Relaxed structures from a DFT study of interstitial H in amorphous InGaZnO4 (cooled at 3 K/ps)

They can include metastable forms and reference structures, such as a clean host or a free molecule. Learned potentials proposed many of the starting structures, and made any amorphous part.

A periodic cell (Ga24HIn24O96Zn24, charge +1), relaxed in HSE06:
169
Lattice="12.8984 0 0 0 12.8984 0 0 0 12.8984" pbc="T T T"
Zn 5.809 8.382 0.03
O 9.767 12.004 0.103
Zn 3.34 6.553 0.209
O 1.468 2.908 0.298
O 7.66 4.303 0.33
Ga 7.918 12.232 0.331
O 11.299 1.428 0.449
O 4.695 2.247 0.424
Zn 8.001 6.341 0.388
O 12.668 7.15 0.364
O 11.583 4.059 0.605
O 5.865 12.244 0.62
Ga 10.924 7.674 0.848
O 7.868 1.056 1.065
O 9.724 6.377 1.077
Zn 5.815 4.801 1.159
O 4.873 9.552 1.226
O 6.423 6.843 1.443
O 7.694 10.67 1.422
Ga 0.902 12.217 1.386
O 3.924 5.083 1.526
In 12.755 2.429 1.573
O 2.607 7.719 1.611
Zn 10.634 0.027 1.699
In 3.135 3.108 1.653
O 12.096 11.584 1.674
In 8.362 2.898 1.794
In 5.815 1.115 1.861
O 0.977 5.201 1.86
O 2.375 11.342 1.993
Zn 10.809 5.03 2.128
Ga 5.957 10.692 2.108
O 10.714 8.929 2.184
Zn 3.148 9.529 2.165
In 0.665 7.276 2.36
Zn 9.006 9.816 2.412
O 0.843 0.826 2.475
O 6.465 3.133 2.621
O 3.973 1.515 2.881
Zn 3.438 6.39 2.966
O 9.476 3.964 3.086
O 11.674 6.552 3.067
O 5.309 12.093 3.14
Zn 3.36 12.544 3.093
O 10.259 1.165 3.259
O 12.217 3.48 3.3
O 0.542 9.159 3.267
In 11.768 10.399 3.335
In 6.715 7.545 3.372
O 2.129 3.315 3.518
Ga 0.826 4.585 3.653
O 6.204 9.543 3.733
O 8.72 8.343 3.794
O 9.781 11.164 3.767
O 7.161 0.932 3.909
Ga 10.467 7.582 3.977
O 1.741 6.27 4.052
Zn 8.917 0.071 4.239
O 4.779 6.91 4.194
O 3.277 9.56 4.164
Zn 0.731 0.306 4.312
Ga 11.113 2.411 4.313
Ga 6.369 2.587 4.488
O 7.146 5.833 4.476
In 3.384 2.263 4.819
O 4.905 3.753 4.763
Ga 6.068 12.518 4.815
In 8.792 4.746 4.926
O 12.786 11.46 4.934
O 2.586 0.137 4.957
Ga 4.876 9.65 5.019
In 1.438 9.758 5.015
Ga 5.439 5.465 5.102
O 11.049 9.008 5.14
O 12.409 1.433 5.383
O 10.139 6.314 5.364
In 8.989 9.93 5.367
O 7.608 11.61 5.463
O 5.279 1.231 5.63
O 10.402 3.452 5.679
O 0.281 4.822 5.682
O 4.879 11.386 5.744
O 7.523 3.254 5.788
Ga 1.373 6.37 5.845
O 9.572 0.589 6.132
O 0.692 8.072 6.189
In 11.448 12.522 6.245
Zn 0.577 2.804 6.443
Zn 11.356 5.07 6.361
Ga 3.315 12.082 6.386
O 2.473 2.863 6.562
O 5.16 8.829 6.637
Zn 9.126 2.353 6.691
O 8.055 8.661 6.709
Ga 11.94 8.737 6.767
O 2.216 10.632 6.793
O 5.385 5.54 6.944
O 2.787 6.151 6.921
Zn 9.095 7.111 6.943
O 10.105 10.951 7.045
In 8.238 12.238 7.345
O 8.557 5.36 7.406
Ga 5.261 1.298 7.521
In 6.805 4.204 7.746
In 4.344 7.251 7.725
O 3.797 0.198 7.832
In 3.387 4.254 7.798
O 10.811 7.748 7.771
Ga 6.637 9.107 7.772
O 6.869 0.72 8.145
O 5.09 3.025 8.102
O 12.659 9.789 8.148
O 12.639 2.554 8.186
O 12.111 12.561 8.177
O 8.561 2.905 8.411
O 11.408 5.08 8.396
Ga 1.604 9.867 8.362
O 7.119 10.715 8.495
O 1.533 4.713 8.843
O 5.926 7.892 8.971
O 2.677 8.369 8.983
In 10.997 10.988 9.032
Ga 12.595 1.055 9.225
Ga 12.792 4.058 9.191
Ga 11.385 6.8 9.213
In 9.27 4.711 9.325
O 9.103 12.542 9.325
O 3.993 5.729 9.437
Zn 3.054 12.825 9.556
In 8.072 1.446 9.811
In 1.96 6.49 9.77
O 2.287 10.885 9.788
O 7.177 4.941 9.87
O 0.029 7.286 10.028
Ga 8.035 11.118 10.021
O 1.301 0.647 10.053
O 9.895 6.502 10.213
O 9.414 9.946 10.293
O 11.407 1.346 10.582
In 5.884 6.545 10.566
O 3.289 2.666 10.84
In 3.471 9.28 10.803
O 11.928 11.212 10.937
O 4.338 0.106 11.036
O 6.515 2.188 11.008
O 9.043 3.24 10.989
O 12.426 4.137 10.965
Zn 9.098 8.073 11.016
Zn 0.966 11.597 11.022
Zn 3.684 4.495 11.107
O 5.234 10.108 11.24
O 7.311 12.062 11.396
Ga 4.764 1.843 11.539
Ga 7.107 3.886 11.48
Zn 1.736 1.694 11.676
O 2.163 5.696 11.743
Zn 12.724 8.303 11.658
In 10.903 2.949 11.849
O 4.353 7.572 11.755
O 7.383 7.558 11.809
Ga 5.453 11.779 11.793
O 5.456 4.864 11.894
O 1.595 9.238 11.929
Zn 11.701 0.043 12.003
O 10.764 8.619 12.144
Zn 10.435 10.488 12.095
O 0.9 12.797 12.542
In 0.434 5.014 12.746
H 1.816 8.959 12.829

A periodic cell (Ga24HIn24O96Zn24, charge +1), relaxed in r2SCAN:
169
Lattice="12.8984 0 0 0 12.8984 0 0 0 12.8984" pbc="T T T"
Zn 3.414 6.582 0.241
O 9.699 11.927 0.172
O 1.462 2.914 0.254
Ga 7.871 12.164 0.335
O 11.358 1.379 0.376
O 4.66 2.201 0.411
O 7.712 4.268 0.387
O 12.667 7.098 0.373
Zn 7.95 6.354 0.453
O 11.549 4.058 0.609
O 5.798 12.133 0.623
Ga 10.927 7.666 0.812
O 7.805 1.002 1.039
O 9.701 6.399 1.105
O 4.906 9.396 1.194
Zn 5.87 4.753 1.305
Ga 0.918 12.273 1.305
O 7.637 10.553 1.388
Zn 10.623 0.012 1.621
In 12.746 2.452 1.554
O 3.943 5.057 1.552
O 6.412 6.74 1.565
O 12.124 11.6 1.611
In 3.114 3.096 1.655
O 2.709 7.674 1.712
H 4.859 8.582 1.72
In 5.789 1.091 1.848
In 8.416 2.808 1.856
O 0.998 5.133 1.857
O 2.407 11.401 1.905
Zn 10.779 5.035 2.138
Ga 5.937 10.663 2.136
O 10.745 8.907 2.182
Zn 2.631 9.539 2.201
In 0.693 7.208 2.336
O 0.869 0.849 2.432
Zn 9.028 9.795 2.36
O 6.48 3.127 2.631
O 3.972 1.504 2.9
Zn 3.479 6.318 3.024
O 10.152 1.243 3.123
O 11.709 6.516 3.097
O 5.29 12.065 3.142
Zn 3.347 12.534 3.113
O 9.483 3.968 3.152
O 0.656 9.185 3.154
O 12.191 3.487 3.288
In 11.805 10.402 3.27
In 6.776 7.496 3.45
O 2.101 3.275 3.539
Ga 0.81 4.562 3.672
O 6.133 9.494 3.691
O 9.794 11.177 3.706
O 8.748 8.345 3.79
O 7.144 0.915 3.893
Ga 10.498 7.567 3.982
O 1.752 6.239 4.063
O 3.227 9.616 4.141
Zn 8.904 0.056 4.177
Zn 0.735 0.326 4.267
Ga 11.034 2.443 4.262
O 4.773 6.925 4.269
Ga 6.361 2.58 4.499
O 7.139 5.824 4.604
In 3.376 2.25 4.85
O 4.894 3.754 4.773
Ga 6.056 12.503 4.822
O 12.808 11.451 4.881
O 2.571 0.119 4.955
In 8.795 4.743 5.016
Ga 4.825 9.617 5.011
O 11.096 9.021 5.11
In 1.397 9.748 5.054
Ga 5.41 5.463 5.177
O 12.365 1.423 5.301
In 9.021 9.931 5.344
O 10.163 6.336 5.4
O 7.605 11.583 5.428
O 5.276 1.213 5.644
O 10.411 3.441 5.71
O 0.272 4.799 5.679
O 4.873 11.36 5.743
O 7.517 3.205 5.818
Ga 1.372 6.344 5.858
O 9.562 0.577 6.058
O 0.655 8.042 6.17
In 11.452 12.516 6.202
Zn 0.539 2.794 6.401
Zn 11.366 5.069 6.382
Ga 3.308 12.065 6.396
O 2.434 2.844 6.588
O 5.146 8.807 6.631
Zn 9.141 2.314 6.705
O 8.045 8.652 6.667
Ga 11.919 8.731 6.781
O 2.209 10.62 6.803
O 5.351 5.508 7.015
O 2.764 6.135 6.961
Zn 9.085 7.115 6.971
O 10.113 10.944 7.015
In 8.238 12.228 7.319
O 8.553 5.35 7.392
Ga 5.254 1.258 7.549
O 3.784 0.172 7.846
In 6.8 4.162 7.774
In 4.318 7.259 7.772
O 10.768 7.798 7.821
Ga 6.637 9.096 7.752
In 3.374 4.215 7.859
O 12.5 2.599 8.091
O 5.083 2.982 8.136
O 12.657 9.788 8.146
O 12.138 12.564 8.132
O 6.886 0.711 8.153
O 8.591 2.889 8.414
O 11.403 5.128 8.398
Ga 1.6 9.898 8.395
O 7.112 10.708 8.482
O 1.523 4.683 8.874
O 5.961 7.887 8.977
O 2.66 8.379 8.994
In 11.014 11.004 9.03
Ga 12.567 1.1 9.155
Ga 12.765 4.048 9.165
In 9.287 4.706 9.325
Ga 11.38 6.838 9.257
O 9.127 12.517 9.304
O 3.993 5.734 9.471
Zn 2.921 12.859 9.551
In 8.106 1.433 9.836
In 1.945 6.484 9.781
O 2.273 10.961 9.767
O 1.304 0.931 9.94
O 7.189 4.917 9.883
Ga 8.049 11.107 10.003
O 0.024 7.274 10.088
O 9.887 6.495 10.249
O 9.422 9.938 10.297
O 11.331 1.362 10.493
In 5.89 6.506 10.555
O 3.325 2.755 10.804
In 3.319 9.276 10.91
O 11.916 11.247 10.942
O 4.324 0.148 10.965
O 6.531 2.181 11.03
O 9.026 3.231 11
O 12.421 4.116 10.953
Zn 9.14 8.089 11.034
Zn 3.712 4.552 11.192
O 5.158 10.121 11.296
Zn 0.992 11.195 11.284
O 7.287 12.047 11.377
Ga 4.76 1.878 11.503
Ga 7.137 3.874 11.537
Zn 1.727 1.806 11.582
O 4.373 7.588 11.747
Zn 12.858 8.341 11.737
Ga 5.419 11.838 11.736
In 10.889 2.937 11.84
O 2.187 5.738 11.786
O 7.406 7.598 11.82
Zn 11.896 0.108 11.87
O 5.501 4.877 11.947
O 1.514 9.426 11.942
O 10.813 8.634 12.133
Zn 10.473 10.51 12.108
O 0.972 12.782 12.436
Zn 5.911 8.684 12.499
In 0.433 5.008 12.724

A periodic cell (Ga24HIn24O96Zn24, charge +1), relaxed in HSE06:
169
Lattice="12.8984 0 0 0 12.8984 0 0 0 12.8984" pbc="T T T"
Zn 3.374 6.602 0.228
O 9.7 11.927 0.195
O 1.467 2.907 0.274
O 11.357 1.393 0.378
O 4.669 2.195 0.416
O 7.683 4.286 0.354
Zn 7.941 6.381 0.439
O 12.659 7.104 0.38
Ga 7.877 12.167 0.353
O 11.56 4.053 0.593
O 5.792 12.138 0.639
Ga 10.926 7.686 0.822
O 7.8 1.01 1.054
O 9.701 6.414 1.06
O 4.925 9.388 1.2
Zn 5.841 4.787 1.259
Ga 0.915 12.272 1.327
O 7.639 10.58 1.424
In 12.744 2.452 1.55
O 3.92 5.055 1.529
Zn 10.643 0.021 1.628
In 3.124 3.09 1.649
O 6.425 6.74 1.582
O 12.13 11.593 1.642
O 2.679 7.673 1.715
H 4.9 8.579 1.725
In 8.356 2.849 1.802
In 5.785 1.085 1.853
O 0.97 5.144 1.857
O 2.395 11.398 1.933
Zn 10.765 5.046 2.095
Ga 5.938 10.665 2.145
O 10.734 8.918 2.193
Zn 2.621 9.533 2.232
In 0.671 7.207 2.344
O 0.846 0.849 2.445
Zn 9.022 9.812 2.403
O 6.46 3.111 2.628
O 3.972 1.502 2.893
Zn 3.459 6.312 3.013
O 9.449 3.978 3.071
O 11.677 6.531 3.073
Zn 3.357 12.532 3.124
O 10.221 1.189 3.184
O 0.641 9.175 3.18
O 5.298 12.063 3.154
O 12.204 3.463 3.293
In 11.799 10.396 3.286
O 2.127 3.294 3.527
In 6.771 7.492 3.462
Ga 0.812 4.552 3.663
O 6.114 9.48 3.692
O 8.737 8.349 3.809
O 9.799 11.158 3.754
O 7.154 0.905 3.908
Ga 10.483 7.57 3.988
O 1.731 6.232 4.058
Zn 8.921 0.059 4.205
O 4.779 6.89 4.244
O 3.216 9.602 4.168
Zn 0.736 0.306 4.279
Ga 11.098 2.39 4.289
Ga 6.367 2.565 4.495
O 7.154 5.838 4.624
In 3.387 2.258 4.834
O 4.911 3.743 4.775
Ga 6.066 12.499 4.831
In 8.803 4.72 4.937
O 12.795 11.438 4.9
O 2.577 0.129 4.96
Ga 4.822 9.625 5.018
O 11.087 9.005 5.129
In 1.39 9.745 5.065
Ga 5.423 5.451 5.166
O 12.398 1.406 5.346
O 10.145 6.306 5.375
In 9.028 9.931 5.375
O 7.606 11.578 5.458
O 5.279 1.212 5.638
O 10.404 3.431 5.666
O 0.269 4.8 5.683
O 4.867 11.364 5.742
O 7.528 3.223 5.791
Ga 1.37 6.339 5.852
O 9.572 0.571 6.096
O 0.663 8.04 6.167
In 11.453 12.508 6.225
Zn 0.574 2.802 6.425
Zn 11.349 5.05 6.379
Ga 3.309 12.073 6.396
O 2.469 2.865 6.57
O 5.151 8.809 6.631
Zn 9.136 2.329 6.689
O 8.056 8.658 6.69
Ga 11.929 8.715 6.784
O 2.202 10.632 6.801
O 2.775 6.144 6.94
Zn 9.082 7.1 6.946
O 5.352 5.515 7.003
O 10.112 10.95 7.042
In 8.236 12.231 7.336
O 8.556 5.348 7.409
Ga 5.251 1.275 7.537
In 6.809 4.181 7.75
O 3.788 0.184 7.839
In 3.39 4.237 7.835
In 4.319 7.262 7.758
O 10.79 7.753 7.795
Ga 6.638 9.099 7.758
O 6.878 0.717 8.14
O 12.547 2.591 8.113
O 5.095 3.003 8.112
O 12.657 9.783 8.142
O 12.129 12.564 8.148
O 8.578 2.903 8.401
O 11.399 5.098 8.406
Ga 1.601 9.899 8.389
O 7.122 10.704 8.496
O 1.53 4.696 8.853
O 5.946 7.885 8.969
O 2.65 8.375 8.988
In 11.025 10.998 9.034
Ga 12.592 1.09 9.166
Ga 12.781 4.05 9.173
Ga 11.381 6.812 9.246
In 9.272 4.716 9.325
O 9.096 12.55 9.323
O 3.983 5.742 9.454
Zn 2.946 12.847 9.554
In 8.088 1.461 9.804
In 1.941 6.484 9.769
O 2.274 10.954 9.76
O 7.18 4.927 9.875
O 1.318 0.899 9.962
Ga 8.056 11.12 10.011
O 0.02 7.256 10.076
O 9.884 6.5 10.232
O 9.436 9.957 10.286
O 11.368 1.375 10.503
In 5.878 6.512 10.543
O 3.336 2.747 10.825
In 3.3 9.271 10.894
O 11.915 11.26 10.936
O 4.345 0.149 10.975
O 6.54 2.186 11.025
O 9.043 3.247 10.984
O 12.443 4.116 10.957
Zn 9.149 8.095 11.03
Zn 3.697 4.555 11.17
O 5.112 10.13 11.303
Zn 0.991 11.196 11.281
O 7.283 11.991 11.415
Ga 4.772 1.876 11.512
Ga 7.126 3.889 11.509
Zn 1.745 1.795 11.597
O 4.355 7.59 11.728
Zn 12.848 8.322 11.729
In 10.902 2.943 11.825
O 2.169 5.739 11.771
O 7.391 7.61 11.799
Ga 5.417 11.831 11.759
Zn 11.913 0.119 11.878
O 5.488 4.886 11.919
O 1.503 9.416 11.91
O 10.805 8.646 12.141
Zn 10.477 10.527 12.101
Zn 5.885 8.693 12.471
O 0.972 12.767 12.459
In 0.432 5.011 12.729

A periodic cell (Ga24HIn24O96Zn24, charge +1), relaxed in r2SCAN:
169
Lattice="12.8984 0 0 0 12.8984 0 0 0 12.8984" pbc="T T T"
Zn 5.88 8.292 0.109
O 9.677 11.937 0.17
O 1.466 2.931 0.269
Zn 3.37 6.595 0.266
Ga 7.844 12.19 0.326
O 11.375 1.385 0.382
O 4.702 2.291 0.417
O 7.735 4.255 0.404
Zn 8.043 6.281 0.421
O 12.709 7.163 0.41
O 11.57 4.065 0.631
O 5.813 12.235 0.553
Ga 10.948 7.698 0.827
O 4.782 9.585 1.008
O 7.838 1.024 1.06
O 9.762 6.391 1.123
Zn 2.821 9.607 1.14
Zn 5.865 4.707 1.223
Ga 0.894 12.263 1.331
O 7.587 10.589 1.393
O 3.964 5.074 1.545
O 6.447 6.817 1.464
Zn 10.58 0.04 1.605
In 12.758 2.447 1.57
O 12.087 11.625 1.617
In 3.119 3.111 1.656
O 2.688 7.73 1.73
In 5.8 1.115 1.837
In 8.446 2.807 1.904
O 1.018 5.196 1.877
O 2.352 11.325 1.913
Ga 5.825 10.658 2.03
Zn 10.822 5.045 2.177
O 10.691 8.928 2.196
O 0.889 0.847 2.447
In 0.702 7.286 2.392
Zn 8.96 9.81 2.37
O 6.495 3.134 2.64
O 3.954 1.502 2.876
Zn 3.475 6.291 3.008
Zn 3.324 12.528 3.047
O 10.133 1.275 3.119
O 11.716 6.546 3.129
O 5.268 12.076 3.093
O 9.524 3.965 3.205
O 12.21 3.507 3.294
O 0.529 9.191 3.264
In 11.741 10.439 3.279
In 6.737 7.515 3.396
O 2.111 3.31 3.536
H 3.208 8.784 3.562
O 6.09 9.5 3.645
Ga 0.819 4.6 3.679
O 9.747 11.192 3.72
O 8.713 8.353 3.801
O 7.131 0.916 3.896
Ga 10.482 7.593 3.992
O 1.773 6.276 4.085
Zn 8.889 0.07 4.172
O 4.774 6.915 4.247
Zn 0.699 0.355 4.285
Ga 10.996 2.506 4.255
O 3.223 9.376 4.331
Ga 6.359 2.583 4.506
O 7.131 5.799 4.494
In 3.364 2.243 4.836
O 4.885 3.746 4.769
Ga 6.032 12.494 4.781
O 2.548 0.108 4.924
O 12.757 11.498 4.894
In 8.787 4.779 5.055
Ga 4.925 9.602 5.059
In 1.29 9.78 5.069
Ga 5.426 5.453 5.152
O 11.053 9.034 5.153
O 12.332 1.461 5.304
O 10.164 6.364 5.426
In 8.999 9.939 5.362
O 7.551 11.567 5.447
O 5.256 1.199 5.636
O 10.409 3.471 5.747
O 0.277 4.824 5.684
O 4.803 11.354 5.666
O 7.507 3.221 5.828
Ga 1.378 6.367 5.881
O 9.527 0.597 6.053
O 0.636 8.045 6.222
In 11.422 12.556 6.224
Zn 0.519 2.813 6.396
Zn 11.374 5.1 6.404
Ga 3.276 12.08 6.38
O 2.42 2.839 6.58
Zn 9.13 2.333 6.722
O 8.051 8.647 6.689
O 5.177 8.821 6.68
Ga 11.889 8.736 6.813
O 2.192 10.616 6.778
O 5.393 5.517 6.989
O 2.79 6.134 6.958
Zn 9.108 7.129 7.017
O 10.103 10.968 7.027
In 8.226 12.238 7.321
O 8.558 5.356 7.4
Ga 5.245 1.257 7.542
O 3.777 0.156 7.84
In 6.798 4.163 7.804
In 4.355 7.234 7.779
Ga 6.668 9.096 7.802
In 3.357 4.21 7.86
O 10.763 7.821 7.894
O 12.512 2.622 8.111
O 5.066 2.985 8.125
O 12.651 9.815 8.148
O 12.138 12.588 8.145
O 6.873 0.719 8.159
O 8.583 2.892 8.44
O 11.426 5.176 8.428
Ga 1.595 9.889 8.388
O 7.14 10.719 8.481
O 1.522 4.718 8.877
O 5.989 7.863 8.984
O 2.684 8.391 9.005
In 11.011 11.031 9.053
Ga 12.588 1.117 9.167
Ga 12.771 4.072 9.184
In 9.303 4.722 9.337
Ga 11.409 6.876 9.332
O 9.142 12.517 9.297
O 4.009 5.744 9.478
Zn 2.938 12.85 9.564
In 1.967 6.505 9.799
O 2.249 10.943 9.776
In 8.095 1.409 9.856
O 7.204 4.936 9.891
O 1.324 0.935 9.957
Ga 8.038 11.114 10.023
O 0.066 7.364 10.145
O 9.909 6.5 10.3
O 9.421 9.955 10.331
O 11.362 1.369 10.515
In 5.944 6.557 10.602
O 3.335 2.795 10.821
In 3.487 9.305 10.849
O 4.298 0.179 10.991
O 6.529 2.206 11.022
O 9.045 3.246 11.012
O 12.431 4.147 10.972
O 5.273 10.202 10.997
O 11.968 11.223 10.967
Zn 9.147 8.107 11.076
Zn 3.751 4.587 11.194
Zn 1.051 11.209 11.311
O 7.313 12.155 11.339
Ga 4.764 1.896 11.517
Ga 7.168 3.879 11.532
Zn 1.745 1.837 11.584
Ga 5.435 11.83 11.686
O 2.189 5.75 11.798
O 4.398 7.586 11.791
Zn 0.077 8.408 11.815
Zn 11.928 0.107 11.879
In 10.906 2.948 11.854
O 7.442 7.553 11.87
O 5.538 4.893 11.964
O 10.862 8.659 12.145
O 1.741 9.482 12.144
Zn 10.478 10.526 12.127
O 0.987 12.782 12.463
In 0.439 5.036 12.756

A periodic cell (Ga24HIn24O96Zn24, charge +1), relaxed in HSE06:
169
Lattice="12.8984 0 0 0 12.8984 0 0 0 12.8984" pbc="T T T"
Zn 5.865 8.31 0.088
O 9.675 11.931 0.2
O 1.473 2.924 0.287
Zn 3.337 6.604 0.25
O 11.372 1.401 0.382
O 4.712 2.282 0.421
O 7.704 4.272 0.376
Zn 8.036 6.305 0.409
O 12.702 7.168 0.417
Ga 7.847 12.187 0.35
O 11.584 4.061 0.614
O 5.81 12.241 0.575
Ga 10.947 7.713 0.839
O 4.781 9.592 1.025
O 7.839 1.027 1.086
O 9.763 6.4 1.081
Zn 2.823 9.612 1.146
Zn 5.837 4.746 1.165
O 7.581 10.598 1.42
Ga 0.888 12.265 1.353
O 3.943 5.069 1.52
O 6.448 6.836 1.458
Zn 10.596 0.051 1.612
In 12.756 2.449 1.562
In 3.129 3.103 1.647
O 12.091 11.619 1.647
O 2.661 7.73 1.724
In 5.796 1.11 1.844
In 8.39 2.845 1.86
O 0.994 5.207 1.876
O 2.341 11.325 1.934
Ga 5.825 10.66 2.047
Zn 10.81 5.052 2.142
O 10.679 8.934 2.209
In 0.683 7.287 2.399
Zn 8.95 9.825 2.408
O 0.862 0.85 2.459
O 6.475 3.114 2.643
O 3.951 1.5 2.868
Zn 3.453 6.287 2.989
O 9.492 3.975 3.129
O 11.688 6.561 3.105
O 5.274 12.075 3.11
Zn 3.333 12.523 3.06
O 10.195 1.23 3.175
O 12.22 3.486 3.296
O 0.509 9.181 3.291
In 11.733 10.434 3.294
In 6.725 7.514 3.392
O 2.136 3.33 3.522
H 3.209 8.77 3.596
Ga 0.821 4.591 3.667
O 6.072 9.487 3.655
O 8.698 8.355 3.818
O 9.749 11.175 3.763
O 7.142 0.906 3.919
Ga 10.466 7.599 3.991
O 1.753 6.271 4.077
Zn 8.907 0.075 4.199
O 4.775 6.885 4.215
Zn 0.699 0.335 4.296
Ga 11.059 2.452 4.279
O 3.217 9.358 4.362
Ga 6.364 2.571 4.505
O 7.14 5.812 4.495
In 3.374 2.252 4.819
O 4.899 3.738 4.774
Ga 6.042 12.492 4.795
O 2.553 0.118 4.929
O 12.743 11.486 4.913
In 8.794 4.76 4.98
Ga 5.437 5.445 5.136
Ga 4.923 9.614 5.072
In 1.287 9.776 5.076
O 11.041 9.02 5.171
O 12.361 1.445 5.345
O 10.147 6.338 5.397
In 9.003 9.938 5.391
O 7.549 11.558 5.48
O 5.255 1.2 5.631
O 10.401 3.462 5.701
O 0.275 4.827 5.685
O 4.798 11.36 5.671
O 7.516 3.241 5.803
Ga 1.378 6.364 5.872
O 9.537 0.588 6.09
O 0.643 8.044 6.218
In 11.422 12.545 6.246
Zn 0.551 2.821 6.417
Zn 11.358 5.084 6.396
Ga 3.274 12.09 6.384
O 2.452 2.858 6.561
Zn 9.123 2.347 6.703
O 8.065 8.655 6.718
O 5.186 8.823 6.684
Ga 11.899 8.723 6.814
O 2.182 10.628 6.775
O 2.801 6.145 6.935
O 5.397 5.529 6.971
Zn 9.11 7.116 6.991
O 10.101 10.974 7.055
In 8.223 12.236 7.339
O 8.564 5.352 7.406
Ga 5.24 1.277 7.531
O 3.779 0.172 7.835
In 3.37 4.233 7.832
In 6.806 4.186 7.779
In 4.359 7.236 7.768
Ga 6.672 9.099 7.813
O 10.788 7.778 7.869
O 6.865 0.726 8.142
O 12.559 2.612 8.13
O 5.078 3.01 8.1
O 12.652 9.809 8.146
O 12.126 12.587 8.161
O 8.572 2.908 8.425
O 11.424 5.147 8.433
Ga 1.596 9.892 8.383
O 7.148 10.715 8.503
O 1.526 4.73 8.851
O 5.976 7.859 8.979
O 2.673 8.387 9.004
In 11.023 11.024 9.058
Ga 12.612 1.106 9.178
Ga 12.785 4.072 9.189
In 9.29 4.734 9.332
Ga 11.414 6.852 9.32
O 9.111 12.552 9.315
O 3.997 5.75 9.456
Zn 2.964 12.837 9.571
In 8.078 1.44 9.817
In 1.962 6.503 9.785
O 2.248 10.935 9.771
O 7.197 4.946 9.879
O 1.337 0.903 9.977
Ga 8.052 11.128 10.034
O 0.064 7.347 10.135
O 9.909 6.505 10.28
O 9.443 9.975 10.316
O 11.397 1.384 10.523
In 5.94 6.568 10.595
O 3.351 2.779 10.84
In 3.464 9.295 10.842
O 4.323 0.172 11.002
O 6.544 2.207 11.019
O 9.063 3.271 10.997
O 12.451 4.148 10.974
O 5.229 10.193 11.03
O 11.969 11.236 10.964
Zn 9.162 8.112 11.071
Zn 3.741 4.585 11.162
Zn 1.053 11.213 11.312
O 7.308 12.095 11.383
Ga 4.782 1.885 11.527
Ga 7.165 3.891 11.504
Zn 1.765 1.825 11.597
Ga 5.435 11.812 11.714
In 10.918 2.957 11.839
O 2.174 5.746 11.779
O 4.387 7.582 11.78
O 7.435 7.564 11.847
Zn 0.068 8.391 11.81
Zn 11.944 0.12 11.886
O 5.529 4.898 11.929
O 1.735 9.478 12.13
Zn 10.484 10.543 12.123
O 10.854 8.671 12.159
O 0.986 12.772 12.487
In 0.439 5.039 12.76
